Relaxed point defects in In4SeS3 (Pmn21)

Each is one defect in a periodic cell, named by the atoms that it adds and removes. Nearby atoms may have rearranged, and its site needn't be the most stable one. Unless it was free, the lattice is the bulk crystal's, which may come from another functional.

Zn in place of one In atom (In23S18Se6Zn, atomic moments summing to 0.6 μB), loosely relaxed in r2SCAN+rVV10:
48
Lattice="-7.8691 0 -6.3939 0 -9.5983 -6.3939 -7.8691 -9.5983 6.3939" pbc="T T T"
S -9.772 -12.159 -10.294
S -7.768 -8.565 -10.35
In -7.765 -10.922 -9.622
S -9.872 -7.139 -7.285
S -3.825 -10.779 -7.115
S -11.707 -10.747 -7.061
S -5.95 -7.037 -7.1
S -13.962 -16.735 -6.984
Se -7.732 -10.926 -7.019
Se -7.77 -1.187 -7.021
In -5.697 -3.23 -6.714
In -9.869 -12.893 -6.575
In -7.891 -8.408 -6.465
In -3.991 -8.406 -6.509
S -7.97 -8.423 -3.967
S -13.669 -12.076 -3.889
S -9.776 -12.101 -3.868
S -5.814 -12.145 -3.871
Se -4.202 -8.396 -3.856
Se -11.883 -8.258 -3.895
S -5.769 -2.577 -3.914
Se -11.808 -17.874 -3.787
In -1.91 -7.013 -3.593
In -14.006 -15.893 -3.509
In -9.792 -6.291 -3.418
In -6.24 -6.167 -3.447
In -7.784 -10.784 -3.264
In -11.719 -10.748 -3.193
In -3.839 -1.208 -3.227
In -3.843 -10.882 -3.149
In -9.721 -15.869 -2.992
Se -7.751 -10.793 -0.658
S -11.687 -10.711 -0.693
S -9.93 -7.023 -0.706
S -6.019 -7.001 -0.72
S -9.766 -16.729 -0.272
In -9.828 -12.841 -0.285
In -1.891 -3.259 -0.293
In -5.702 -12.888 -0.203
In -5.582 -3.354 -0.199
In -4.05 -8.344 -0.111
In -11.913 -8.331 -0.024
In -7.971 -8.308 0.043
Zn -7.865 -18.048 0.053
S -9.748 -12.133 2.481
S -7.946 -8.397 2.531
In -7.794 -10.781 3.187
In -6.147 -6.278 3.167

Zn in place of one In atom (In23S18Se6Zn, charge +3), relaxed in r2SCAN+rVV10:
48
Lattice="-7.8691 0 -6.3939 0 -9.5983 -6.3939 -7.8691 -9.5983 6.3939" pbc="T T T"
S -7.888 -8.335 -10.382
S -9.855 -12.251 -10.296
In -7.923 -10.78 -9.904
Se -7.73 -10.824 -7.293
S -13.792 -16.325 -7.195
S -3.924 -10.802 -7.214
S -11.787 -10.778 -7.149
S -9.858 -7.027 -7.135
S -5.978 -6.905 -6.997
In -9.833 -12.825 -6.804
In -4.034 -8.385 -6.642
In -7.908 -8.378 -6.437
S -5.885 -2.573 -4.349
S -9.9 -12.195 -3.961
S -5.87 -12.244 -3.978
Se -3.898 -8.394 -4.038
S -7.899 -8.536 -3.931
Se -11.781 -8.214 -3.877
Se -12.225 -18.11 -3.773
In -9.76 -17.334 -3.53
In -6.037 -6.394 -3.505
In -1.97 -6.298 -3.44
In -7.856 -10.943 -3.337
In -3.951 -10.872 -3.269
In -3.872 -1.482 -3.288
In -14.102 -15.623 -3.247
In -11.665 -10.691 -3.196
In -9.533 -6.297 -2.968
S -13.704 -12.17 -2.882
S -9.896 -16.565 -1.119
Se -7.861 -11.127 -0.708
S -6.008 -7.189 -0.707
S -11.468 -10.378 -0.642
Se -0.355 -0.953 -0.615
In -13.698 -11.461 -0.388
In -2.06 -3.434 -0.261
In -5.744 -3.329 -0.287
In -7.872 -17.634 -0.057
In -10.079 -13.028 -0.1
In -3.927 -8.389 -0.116
In -11.917 -8.026 0.03
In -7.76 -8.693 0.068
In -5.608 -12.878 0.311
S -9.672 -6.964 0.317
S -9.664 -12.185 2.528
S -7.571 -8.809 2.592
In -6.106 -6.196 2.627
Zn -7.894 -10.995 3.318

Zn in place of one In atom (In23S18Se6Zn, charge +2, atomic moments summing to 0.6 μB), loosely relaxed in r2SCAN+rVV10:
48
Lattice="-7.8691 0 -6.3939 0 -9.5983 -6.3939 -7.8691 -9.5983 6.3939" pbc="T T T"
S -9.777 -12.237 -10.332
S -7.858 -8.294 -10.289
In -7.9 -10.74 -9.833
S -13.803 -16.372 -7.262
S -3.886 -10.703 -7.258
Se -7.702 -10.932 -7.231
S -11.803 -10.92 -7.119
S -9.827 -7.172 -7.055
S -5.967 -6.985 -6.951
In -9.82 -12.939 -6.789
In -3.963 -8.354 -6.488
In -7.85 -8.49 -6.369
S -5.782 -2.338 -4.276
S -5.827 -12.366 -4.024
S -9.913 -12.257 -3.951
S -7.898 -8.666 -3.873
Se -3.942 -8.478 -3.876
Se -11.825 -8.304 -3.873
Se -11.854 -17.723 -3.848
In -9.466 -16.337 -3.445
In -6.09 -6.464 -3.357
In -9.603 -6.34 -3.415
In -7.814 -11.085 -3.305
In -2.04 -6.316 -3.327
In -3.711 -1.113 -3.35
In -14.011 -15.727 -3.188
In -3.925 -10.996 -3.242
In -11.655 -10.761 -3.122
S -13.741 -12.148 -2.833
S -9.91 -16.465 -0.78
Se -7.812 -11.21 -0.685
S -11.45 -10.366 -0.599
S -5.978 -7.259 -0.595
S -9.604 -6.964 -0.557
Se -0.356 -0.9 -0.611
In -2.061 -3.408 -0.356
In -5.588 -3.33 -0.357
In -13.709 -11.381 -0.326
In -3.926 -8.529 -0.112
In -11.786 -7.934 -0.08
In -7.875 -17.599 0.036
In -10.12 -12.995 -0.018
In -7.905 -8.713 -0.035
In -5.646 -12.978 0.49
S -7.842 -8.809 2.467
S -9.676 -12.173 2.617
In -6.256 -6.56 2.664
Zn -7.889 -10.934 3.3

Ag in place of one In atom (AgIn23S18Se6, charge -2), relaxed in r2SCAN+rVV10:
48
Lattice="-7.8691 0 -6.3939 0 -9.5983 -6.3939 -7.8691 -9.5983 6.3939" pbc="T T T"
S -9.777 -12.136 -10.263
S -7.919 -8.429 -10.142
In -7.798 -10.789 -9.638
S -13.791 -16.56 -7.062
S -11.734 -10.765 -7.097
S -3.879 -10.718 -7.111
S -9.918 -7.068 -7.109
S -6.039 -7.03 -7.079
Se -7.781 -10.953 -7.011
Se -7.764 -1.28 -6.948
In -9.908 -12.915 -6.617
In -5.689 -3.246 -6.645
In -7.962 -8.422 -6.505
In -3.993 -8.304 -6.54
S -7.969 -8.459 -3.967
Se -11.828 -17.919 -3.866
S -5.815 -12.152 -3.876
S -13.697 -12.126 -3.879
S -9.801 -12.12 -3.889
Se -11.92 -8.321 -3.859
Se -4.042 -8.338 -3.892
S -5.833 -2.556 -3.865
In -1.874 -6.401 -3.603
In -14.006 -15.978 -3.528
In -9.798 -6.338 -3.467
In -6.147 -6.341 -3.486
In -9.766 -15.901 -3.26
In -7.802 -10.817 -3.264
In -11.756 -10.806 -3.167
In -3.862 -10.812 -3.205
In -3.877 -1.216 -3.218
Se -7.793 -10.911 -0.665
S -11.705 -10.71 -0.684
S -9.806 -7.106 -0.745
S -5.999 -7.118 -0.74
S -9.965 -16.521 -0.644
In -1.963 -3.217 -0.259
In -9.933 -12.976 -0.219
In -5.684 -12.959 -0.203
In -5.596 -3.35 -0.223
In -4.004 -8.38 -0.073
In -11.878 -8.298 -0.109
Ag -7.96 -17.846 0.077
In -7.916 -8.436 0.068
S -9.784 -12.136 2.509
S -7.938 -8.486 2.546
In -6.169 -6.307 3.14
In -7.813 -10.848 3.286

Ag in place of one In atom (AgIn23S18Se6), loosely relaxed in r2SCAN+rVV10:
48
Lattice="-7.8691 0 -6.3939 0 -9.5983 -6.3939 -7.8691 -9.5983 6.3939" pbc="T T T"
S -8.111 -8.432 -10.395
S -9.827 -12.114 -10.281
In -7.857 -10.781 -9.67
Ag -6.094 -7.682 -9.216
S -13.833 -16.616 -7.11
Se -7.782 -10.796 -7.055
S -11.712 -10.748 -7.096
S -3.863 -10.674 -7.085
S -9.88 -7.019 -7.057
Se -7.781 -1.276 -7.081
S -5.977 -6.924 -6.948
In -9.823 -12.877 -6.68
In -5.674 -12.842 -6.649
In -5.68 -3.309 -6.567
In -3.981 -8.296 -6.399
In -7.927 -8.316 -6.325
Se -11.715 -17.879 -3.955
S -13.724 -12.252 -3.924
S -9.791 -12.137 -3.93
S -5.835 -12.071 -3.915
S -5.831 -2.44 -3.871
Se -11.878 -8.374 -3.839
S -7.976 -8.396 -3.833
Se -4.039 -8.233 -3.798
In -9.682 -15.835 -3.462
In -9.865 -6.265 -3.429
In -6.177 -6.247 -3.35
In -1.881 -6.202 -3.395
In -7.84 -10.797 -3.261
In -11.793 -10.889 -3.235
In -3.891 -10.746 -3.2
In -3.851 -1.138 -3.194
S -9.884 -16.613 -0.726
Se -7.787 -10.881 -0.653
S -11.737 -10.777 -0.738
S -9.861 -7.042 -0.697
S -5.967 -7.043 -0.654
In -5.656 -12.911 -0.302
In -9.882 -12.903 -0.244
In -11.861 -8.379 -0.163
In -2.039 -3.252 -0.241
In -7.918 -17.959 -0.1
In -3.977 -8.369 -0.053
In -7.923 -8.385 0.005
S -9.825 -12.133 2.499
S -7.888 -8.46 2.501
In -6.073 -6.286 2.926
In -7.799 -10.864 3.092

Ag in place of one In atom (AgIn23S18Se6, charge +2), relaxed in r2SCAN+rVV10:
48
Lattice="-7.8691 0 -6.3939 0 -9.5983 -6.3939 -7.8691 -9.5983 6.3939" pbc="T T T"
S -9.855 -12.35 -10.379
S -7.571 -8.672 -10.263
In -7.887 -11.061 -9.718
S -9.829 -7.289 -7.489
S -3.984 -10.672 -7.317
S -13.603 -16.058 -7.243
Se -7.766 -11.151 -7.13
S -11.853 -10.994 -7.023
S -5.994 -7.01 -6.989
In -7.838 -8.609 -6.594
In -9.979 -13.02 -6.513
In -4.007 -8.37 -6.442
S -2.197 -6.71 -5.903
In -13.62 -13.417 -5.833
S -5.801 -2.462 -4.372
S -7.922 -8.654 -4.092
Se -11.787 -8.294 -4.063
S -5.976 -12.464 -3.944
Se -11.65 -17.67 -3.801
S -9.959 -12.239 -3.789
Se -4.337 -8.819 -3.835
In -1.966 -7.78 -3.598
In -9.604 -6.405 -3.645
In -6.167 -6.325 -3.541
In -3.886 -1.058 -3.421
In -13.97 -15.937 -3.291
In -7.866 -10.994 -3.267
In -4.008 -11.303 -3.079
In -11.727 -10.67 -3.136
S -13.776 -12.117 -2.762
In -9.262 -16.024 -2.613
S -9.572 -6.924 -0.882
S -5.926 -7.164 -0.816
Se -7.804 -11.061 -0.662
S -11.612 -10.209 -0.604
Se -0.523 -0.642 -0.605
In -2.022 -3.293 -0.45
In -10.152 -12.846 -0.303
In -13.896 -11.136 -0.327
In -3.999 -8.554 -0.275
In -5.512 -3.451 -0.257
Ag -7.74 -17.238 -0.109
In -7.862 -8.531 -0.124
In -11.7 -7.738 -0.033
S -7.79 -8.506 2.365
S -9.868 -12.191 2.481
In -6.022 -6.247 2.729
In -8.028 -10.761 3.231

Ag in place of one In atom (AgIn23S18Se6, charge -1, atomic moments summing to 0.6 μB), loosely relaxed in r2SCAN+rVV10:
48
Lattice="-7.8691 0 -6.3939 0 -9.5983 -6.3939 -7.8691 -9.5983 6.3939" pbc="T T T"
S -9.793 -12.157 -10.251
S -7.919 -8.512 -10.21
In -7.804 -10.852 -9.605
S -9.914 -7.046 -7.169
S -11.725 -10.72 -7.101
S -3.835 -10.638 -7.113
S -6.061 -6.98 -7.137
S -13.828 -16.528 -6.991
Se -7.754 -10.937 -6.984
Se -7.747 -1.323 -6.97
In -9.905 -12.877 -6.637
In -5.636 -3.253 -6.603
In -7.961 -8.401 -6.516
In -4.045 -8.25 -6.518
S -7.975 -8.465 -3.986
Se -11.794 -17.817 -3.859
S -13.657 -12.195 -3.892
S -5.819 -12.201 -3.888
S -9.827 -12.137 -3.891
Se -11.91 -8.278 -3.875
Se -4.106 -8.338 -3.875
S -5.789 -2.526 -3.844
In -14.105 -16.017 -3.589
In -1.876 -6.573 -3.607
In -9.769 -6.306 -3.455
In -6.202 -6.289 -3.445
In -7.806 -10.84 -3.311
In -11.772 -10.787 -3.186
In -3.886 -10.833 -3.206
In -3.853 -1.144 -3.212
In -9.577 -16.054 -3.061
Se -7.764 -10.882 -0.701
S -11.711 -10.651 -0.7
S -9.802 -7.034 -0.711
S -6.018 -7.036 -0.692
S -9.971 -16.422 -0.474
In -9.921 -12.884 -0.272
In -5.537 -3.332 -0.271
In -5.66 -12.935 -0.246
In -1.991 -3.202 -0.247
In -11.858 -8.252 -0.115
In -4.021 -8.332 -0.107
Ag -8.021 -17.923 -0.018
In -7.923 -8.422 0.035
S -9.832 -12.168 2.488
S -7.918 -8.613 2.526
In -6.248 -6.473 3.229
In -7.805 -10.989 3.265

Ag in place of one In atom (AgIn23S18Se6, charge +1, atomic moments summing to 0.6 μB), loosely relaxed in r2SCAN+rVV10:
48
Lattice="-7.8691 0 -6.3939 0 -9.5983 -6.3939 -7.8691 -9.5983 6.3939" pbc="T T T"
S -9.786 -11.966 -10.625
S -8.005 -8.344 -10.331
In -7.746 -10.672 -9.702
S -13.695 -16.47 -7.275
S -11.705 -10.745 -7.296
Se -7.839 -10.861 -7.112
S -6.206 -6.818 -7.118
S -4.12 -10.321 -6.972
S -9.921 -6.956 -7.028
In -9.919 -12.924 -6.812
In -4.107 -7.857 -6.456
In -7.968 -8.364 -6.385
In -5.358 -3.304 -6.449
S -9.828 -12.262 -4.099
Se -11.866 -17.839 -3.967
S -13.656 -12.333 -3.922
S -5.844 -12.239 -3.946
Se -11.801 -8.471 -3.918
S -7.989 -8.547 -3.884
Se -4.117 -8.173 -3.84
S -5.749 -2.483 -3.777
In -14.046 -15.917 -3.576
In -9.592 -15.895 -3.643
In -3.99 -10.735 -3.385
In -7.879 -10.969 -3.293
In -1.909 -6.459 -3.296
In -9.792 -6.306 -3.283
In -11.725 -10.996 -3.179
In -6.328 -6.291 -3.233
In -3.872 -1.053 -3.102
S -1.945 -2.634 -2.657
S -10.022 -16.294 -0.903
Se -7.963 -11.21 -0.709
S -11.551 -10.77 -0.722
S -9.767 -7.164 -0.623
S -6.07 -7.179 -0.552
Se -15.102 -10.533 -0.51
In -5.65 -12.965 -0.39
In -5.671 -3.293 -0.304
In -11.886 -8.393 -0.223
In -3.982 -8.404 -0.156
In -1.803 -1.635 -0.229
In -7.941 -8.734 -0.097
Ag -7.992 -17.438 -0.03
In -10.037 -13.936 0.65
S -8.066 -8.785 2.44
In -6.197 -7.019 3.024
In -7.619 -11.025 3.346

Ag in place of one In atom (AgIn23S18Se6, charge +4), loosely relaxed in r2SCAN+rVV10:
48
Lattice="-7.8691 0 -6.3939 0 -9.5983 -6.3939 -7.8691 -9.5983 6.3939" pbc="T T T"
S -9.928 -12.112 -10.603
S -7.921 -8.456 -10.443
In -7.872 -10.845 -9.773
S -11.512 -10.36 -7.264
Se -7.814 -10.826 -7.183
S -6.041 -6.885 -7.166
S -13.726 -16.497 -7.078
S -9.765 -6.72 -7.141
In -9.932 -12.824 -6.783
S -4.244 -10.638 -6.836
In -4.047 -8.151 -6.614
In -5.426 -3.392 -6.615
In -7.953 -8.344 -6.529
In -6.053 -13.703 -5.724
S -13.622 -12.305 -4.533
S -9.81 -12.275 -4.058
S -7.932 -8.438 -4.011
Se -3.933 -8.089 -3.998
Se -12.21 -18.367 -3.887
Se -11.784 -8.292 -3.905
S -6.048 -2.836 -3.875
In -6.201 -6.195 -3.739
In -9.828 -17.435 -3.597
In -13.95 -15.66 -3.556
In -11.818 -10.909 -3.484
In -3.91 -10.596 -3.41
In -1.716 -6.392 -3.422
In -8.049 -10.774 -3.309
S -5.876 -12.112 -3.055
In -9.681 -6.283 -3.047
In -4.216 -1.606 -2.916
S -2.129 -2.897 -2.71
S -9.818 -16.694 -1.151
S -11.684 -10.778 -0.987
S -5.995 -6.885 -0.861
Se -15.263 -10.79 -0.773
Se -8.316 -10.653 -0.659
In -5.852 -11.458 -0.469
In -1.917 -1.947 -0.299
In -11.902 -8.506 -0.172
In -7.804 -17.92 -0.143
In -3.901 -7.969 -0.101
In -7.78 -8.238 0.102
S -9.923 -6.933 0.27
In -9.685 -13.456 0.986
S -7.58 -8.738 2.558
Ag -7.839 -11.392 2.925
In -6.069 -6.433 3.022

Ag in place of one In atom (AgIn23S18Se6, charge +3, atomic moments summing to 0.6 μB), loosely relaxed in r2SCAN+rVV10:
48
Lattice="-7.8691 0 -6.3939 0 -9.5983 -6.3939 -7.8691 -9.5983 6.3939" pbc="T T T"
S -9.73 -11.948 -10.772
S -7.935 -8.287 -10.134
In -7.718 -10.743 -9.792
S -13.719 -16.598 -7.315
S -11.588 -10.691 -7.322
Se -7.787 -10.854 -7.194
S -4.109 -10.344 -6.997
S -6.074 -6.813 -7.004
S -9.878 -6.943 -6.944
In -9.823 -12.95 -6.845
In -5.611 -3.25 -6.638
In -7.902 -8.384 -6.394
In -3.983 -7.918 -6.397
S -9.618 -12.327 -4.117
S -13.565 -12.332 -4.047
Se -11.985 -17.958 -3.921
S -5.754 -12.249 -3.858
Se -11.766 -8.615 -3.895
S -8.034 -8.517 -3.905
S -5.798 -2.596 -3.897
In -9.873 -15.776 -3.777
Se -4.062 -8.157 -3.794
In -3.895 -10.721 -3.466
In -9.865 -6.182 -3.354
In -13.902 -15.699 -3.335
In -7.764 -10.905 -3.338
In -6.339 -6.26 -3.338
In -11.559 -11.172 -3.234
In -1.939 -6.325 -3.167
In -3.935 -1.191 -3.141
S -2.021 -2.74 -2.737
S -11.573 -10.861 -0.756
S -9.808 -16.354 -0.746
Se -7.99 -11.039 -0.706
Se -15.172 -10.338 -0.701
S -9.838 -7.093 -0.663
S -6.015 -7.043 -0.589
In -1.819 -1.73 -0.442
In -5.663 -12.285 -0.207
In -4.002 -8.337 -0.161
In -5.627 -3.339 -0.237
In -11.772 -8.492 -0.103
In -7.901 -8.509 -0.085
In -7.889 -17.56 0.227
In -9.951 -13.651 0.876
S -8.363 -8.643 2.383
Ag -7.784 -11.142 2.867
In -6.271 -8.519 3.53

Ag in place of one In atom (AgIn23S18Se6, charge -4), loosely relaxed in r2SCAN+rVV10:
48
Lattice="-7.8691 0 -6.3939 0 -9.5983 -6.3939 -7.8691 -9.5983 6.3939" pbc="T T T"
S -8.13 -8.474 -10.301
S -9.725 -12.537 -10.246
In -7.824 -10.974 -10.206
Se -7.752 -10.884 -7.383
S -11.777 -10.879 -7.184
S -6.105 -7.001 -7.153
S -13.873 -16.728 -7.148
In -9.827 -12.83 -7.008
S -3.94 -10.452 -6.855
S -9.885 -7.116 -6.923
In -5.691 -3.309 -6.718
Se -7.8 -1.321 -6.727
In -5.695 -12.812 -6.506
In -7.903 -8.526 -6.407
In -4.029 -8.002 -6.236
S -9.714 -12.198 -4.042
Se -12.028 -17.938 -3.885
S -5.823 -12.341 -3.863
S -7.778 -8.613 -3.92
Se -11.784 -8.502 -3.826
Se -4.079 -7.175 -3.772
S -5.687 -2.641 -3.831
In -9.884 -15.922 -3.651
S -13.613 -12.378 -3.7
In -3.773 -10.529 -3.61
In -14.132 -15.853 -3.53
In -9.707 -6.216 -3.451
In -11.685 -11.009 -3.234
In -7.744 -10.996 -3.248
In -6.522 -6.067 -3.097
In -1.666 -5.931 -3.104
In -3.915 -1.146 -2.968
S -9.872 -16.626 -0.848
S -11.686 -10.839 -0.702
S -9.872 -7.215 -0.686
Se -7.841 -11.023 -0.605
S -5.981 -7.22 -0.598
In -2.123 -3.203 -0.253
In -11.912 -8.467 -0.097
In -8.001 -17.975 -0.013
In -5.613 -12.931 -0.013
In -3.959 -8.572 -0.049
In -7.947 -8.547 0.14
In -10.017 -12.915 0.381
S -7.957 -8.315 2.586
S -9.776 -11.933 2.807
In -5.971 -6.406 2.816
Ag -7.551 -10.734 3.157

Ni in place of one In atom (In23NiS18Se6, charge -1), loosely relaxed in r2SCAN+rVV10:
48
Lattice="-7.8691 0 -6.3939 0 -9.5983 -6.3939 -7.8691 -9.5983 6.3939" pbc="T T T"
S -9.867 -12.172 -10.341
S -8.014 -8.622 -10.239
In -7.821 -11.009 -9.621
Ni -6.548 -7.827 -8.879
S -11.691 -10.702 -7.157
S -5.817 -6.811 -7.16
S -13.811 -16.599 -7.1
Se -7.82 -11.046 -7.007
S -3.818 -10.613 -7.044
Se -7.721 -1.256 -7.049
S -9.936 -6.97 -6.931
In -7.851 -8.375 -6.754
In -9.957 -12.941 -6.601
In -5.641 -3.34 -6.544
In -3.91 -8.197 -6.443
S -7.888 -8.43 -4.17
S -13.725 -12.17 -3.939
S -9.797 -12.103 -3.88
S -5.796 -12.042 -3.897
Se -11.968 -8.347 -3.864
Se -12.225 -17.786 -3.794
Se -3.842 -8.142 -3.833
S -5.741 -2.565 -3.819
In -9.795 -6.365 -3.583
In -6.116 -6.337 -3.519
In -9.961 -15.908 -3.443
In -7.813 -10.733 -3.349
In -3.848 -10.664 -3.272
In -11.788 -10.834 -3.185
In -1.38 -6.16 -3.13
In -3.906 -1.035 -3.147
S -9.914 -7.111 -0.751
S -9.729 -16.616 -0.7
Se -7.772 -10.848 -0.722
S -11.736 -10.749 -0.688
S -6.031 -7.053 -0.74
In -5.635 -12.87 -0.354
In -2.004 -3.22 -0.327
In -9.866 -12.848 -0.223
In -5.545 -3.263 -0.216
In -4.042 -8.348 -0.085
In -11.884 -8.363 0.002
In -7.962 -8.38 -0.006
In -7.824 -17.96 0.061
S -9.863 -12.001 2.497
S -8.035 -8.426 2.489
In -6.193 -6.291 2.965
In -7.801 -10.812 3.133

Ni in place of one In atom (In23NiS18Se6, charge +1, atomic moments summing to 1.7 μB), loosely relaxed in r2SCAN+rVV10:
48
Lattice="-7.8691 0 -6.3939 0 -9.5983 -6.3939 -7.8691 -9.5983 6.3939" pbc="T T T"
S -9.824 -12.058 -10.29
S -7.934 -8.444 -10.293
In -7.811 -10.862 -9.604
Ni -6.081 -7.588 -9.554
S -6.003 -7.119 -7.373
S -11.688 -10.685 -7.097
S -3.831 -10.705 -7.073
S -13.871 -16.545 -7.029
Se -7.759 -10.864 -7.009
S -9.902 -6.993 -7.047
Se -7.744 -1.275 -7.041
In -9.872 -12.89 -6.662
In -5.645 -3.314 -6.552
In -3.985 -8.322 -6.471
In -7.981 -8.367 -6.399
Se -11.886 -17.872 -3.892
S -13.714 -12.26 -3.88
S -9.782 -12.135 -3.915
S -5.808 -12.075 -3.885
S -7.947 -8.397 -3.91
Se -4.004 -8.195 -3.874
S -5.799 -2.493 -3.859
Se -11.934 -8.368 -3.802
In -9.703 -15.767 -3.423
In -9.883 -6.292 -3.417
In -1.897 -6.119 -3.371
In -7.821 -10.794 -3.272
In -6.195 -6.263 -3.327
In -11.782 -10.889 -3.21
In -3.893 -10.7 -3.195
In -3.85 -1.177 -3.166
S -9.876 -16.608 -0.686
Se -7.747 -10.883 -0.663
S -11.737 -10.752 -0.703
S -9.883 -7.054 -0.663
S -6.01 -7.03 -0.639
In -9.862 -12.864 -0.251
In -5.6 -12.891 -0.276
In -11.908 -8.347 -0.19
In -5.62 -3.288 -0.197
In -1.981 -3.258 -0.225
In -7.922 -17.966 -0.082
In -7.944 -8.411 0.037
In -4.008 -8.333 -0.025
S -9.818 -12.12 2.494
S -7.979 -8.477 2.529
In -6.138 -6.287 2.95
In -7.787 -10.87 3.123

Ni in place of one In atom (In23NiS18Se6, charge +3, atomic moments summing to 1.7 μB), loosely relaxed in r2SCAN+rVV10:
48
Lattice="-7.8691 0 -6.3939 0 -9.5983 -6.3939 -7.8691 -9.5983 6.3939" pbc="T T T"
S -9.809 -12.304 -10.398
S -7.639 -8.568 -10.381
In -7.832 -10.998 -9.789
S -9.893 -7.254 -7.458
S -3.883 -10.74 -7.298
Se -7.683 -11.014 -7.21
S -13.953 -16.628 -7.051
S -11.773 -10.978 -7.034
S -5.985 -6.999 -7.006
In -9.799 -13.004 -6.596
In -7.877 -8.524 -6.537
In -4.081 -8.45 -6.441
S -2.082 -6.964 -5.987
S -5.759 -2.446 -4.398
S -7.983 -8.641 -4.055
Se -11.828 -8.328 -4.051
S -5.939 -12.484 -3.963
Se -11.703 -17.681 -3.784
S -9.872 -12.316 -3.808
Se -4.425 -8.803 -3.812
In -9.685 -6.368 -3.686
In -2.063 -7.779 -3.532
In -6.253 -6.253 -3.544
In -3.844 -1.067 -3.401
In -13.966 -15.806 -3.329
In -7.815 -11.006 -3.308
In -11.6 -10.708 -3.183
In -3.984 -11.296 -3.112
S -13.746 -12.051 -2.904
In -9.392 -15.945 -2.599
S -9.757 -6.871 -0.905
S -5.956 -7.049 -0.797
Se -7.772 -10.919 -0.679
S -11.494 -10.353 -0.633
Se -0.408 -0.611 -0.617
In -13.793 -11.18 -0.39
In -1.904 -3.284 -0.445
In -4.089 -8.532 -0.261
In -5.518 -3.44 -0.324
In -9.945 -12.897 -0.248
In -7.933 -8.37 -0.173
In -11.763 -7.892 0
Ni -7.898 -17.559 0.174
In -5.793 -13.014 0.352
S -7.871 -8.359 2.326
S -9.775 -12.128 2.501
In -6.008 -6.336 2.999
In -7.957 -10.626 3.168

Ni in place of one In atom (In23NiS18Se6, charge -3), relaxed in r2SCAN+rVV10:
48
Lattice="-7.8691 0 -6.3939 0 -9.5983 -6.3939 -7.8691 -9.5983 6.3939" pbc="T T T"
S -9.768 -12.158 -10.279
In -7.714 -10.965 -9.603
S -7.918 -8.547 -9.627
S -3.874 -10.977 -7.061
S -11.662 -10.696 -7.075
Se -7.767 -11.125 -6.951
In -8.019 -8.468 -6.946
S -5.928 -7.102 -6.934
S -9.967 -6.932 -6.881
In -6.009 -3.125 -6.844
In -9.971 -12.988 -6.597
S -13.856 -16.617 -6.483
In -3.965 -8.54 -6.541
In -1.192 -6.397 -4.811
S -7.929 -8.554 -4.205
S -5.801 -2.724 -3.963
S -13.766 -11.955 -3.885
Se -3.722 -8.251 -3.945
Se -11.898 -18.176 -3.813
S -9.784 -12.181 -3.849
S -5.727 -12.119 -3.774
Se -12.043 -8.283 -3.751
In -6.088 -6.464 -3.79
In -9.744 -6.452 -3.698
In -10.091 -15.935 -3.64
In -13.908 -16.013 -3.385
In -7.784 -10.806 -3.317
In -11.705 -10.768 -3.225
In -3.774 -10.696 -3.197
In -3.857 -1.448 -3.172
In -7.264 -15.364 -2.035
S -9.947 -16.816 -0.957
S -6.005 -7.198 -0.929
S -9.965 -7.225 -0.781
S -11.694 -10.915 -0.72
Se -7.801 -10.882 -0.688
Se -15.627 -10.306 -0.54
Ni -7.944 -17.399 -0.416
In -1.572 -3.124 -0.272
In -9.796 -12.972 -0.167
In -5.67 -12.786 -0.186
In -11.937 -8.531 -0.057
In -7.944 -8.356 -0.013
In -4.04 -8.311 0.036
In -5.631 -3.454 -0.041
S -7.925 -8.212 2.446
S -9.623 -12.095 2.552
In -7.815 -10.525 3.296

Ni in place of one In atom (In23NiS18Se6, charge -2, atomic moments summing to 1 μB), relaxed in r2SCAN+rVV10:
48
Lattice="-7.8691 0 -6.3939 0 -9.5983 -6.3939 -7.8691 -9.5983 6.3939" pbc="T T T"
S -9.741 -12.066 -10.464
S -8.043 -8.382 -10.282
In -7.775 -10.787 -9.739
S -13.938 -16.576 -7.078
Se -7.731 -10.881 -7.109
S -11.664 -10.809 -7.127
S -3.771 -10.72 -7.139
S -6.067 -7.045 -7.058
S -9.973 -7.089 -7.049
In -9.807 -12.934 -6.639
In -5.631 -3.242 -6.61
In -4.059 -8.358 -6.473
In -8.002 -8.417 -6.394
S -9.79 -12.106 -3.957
S -5.788 -12.114 -3.984
Se -12.033 -17.835 -3.864
S -8.035 -8.482 -3.898
S -5.739 -2.471 -3.879
S -13.805 -12.138 -3.755
Se -11.954 -8.395 -3.824
Se -4.104 -8.323 -3.85
In -9.784 -15.955 -3.483
In -14.118 -15.8 -3.412
In -9.906 -6.347 -3.363
In -2.037 -6.275 -3.394
In -6.257 -6.359 -3.314
In -3.73 -1.126 -3.277
In -11.812 -10.916 -3.152
In -7.79 -10.87 -3.23
In -3.822 -10.839 -3.235
Se -15.41 -10.745 -0.826
S -9.961 -16.624 -0.677
S -11.621 -10.733 -0.659
S -9.897 -7.166 -0.665
S -6.103 -7.235 -0.65
In -1.685 -3.097 -0.692
Se -7.73 -11.025 -0.64
In -5.539 -3.278 -0.32
In -11.987 -8.349 -0.095
In -8.009 -17.99 -0.017
In -4.062 -8.457 -0.033
In -5.594 -12.967 0.066
In -9.916 -12.906 0.123
In -8.035 -8.588 0.181
S -9.525 -11.827 2.547
S -8.05 -8.539 2.629
In -6.264 -6.414 2.886
Ni -7.616 -10.704 3.113
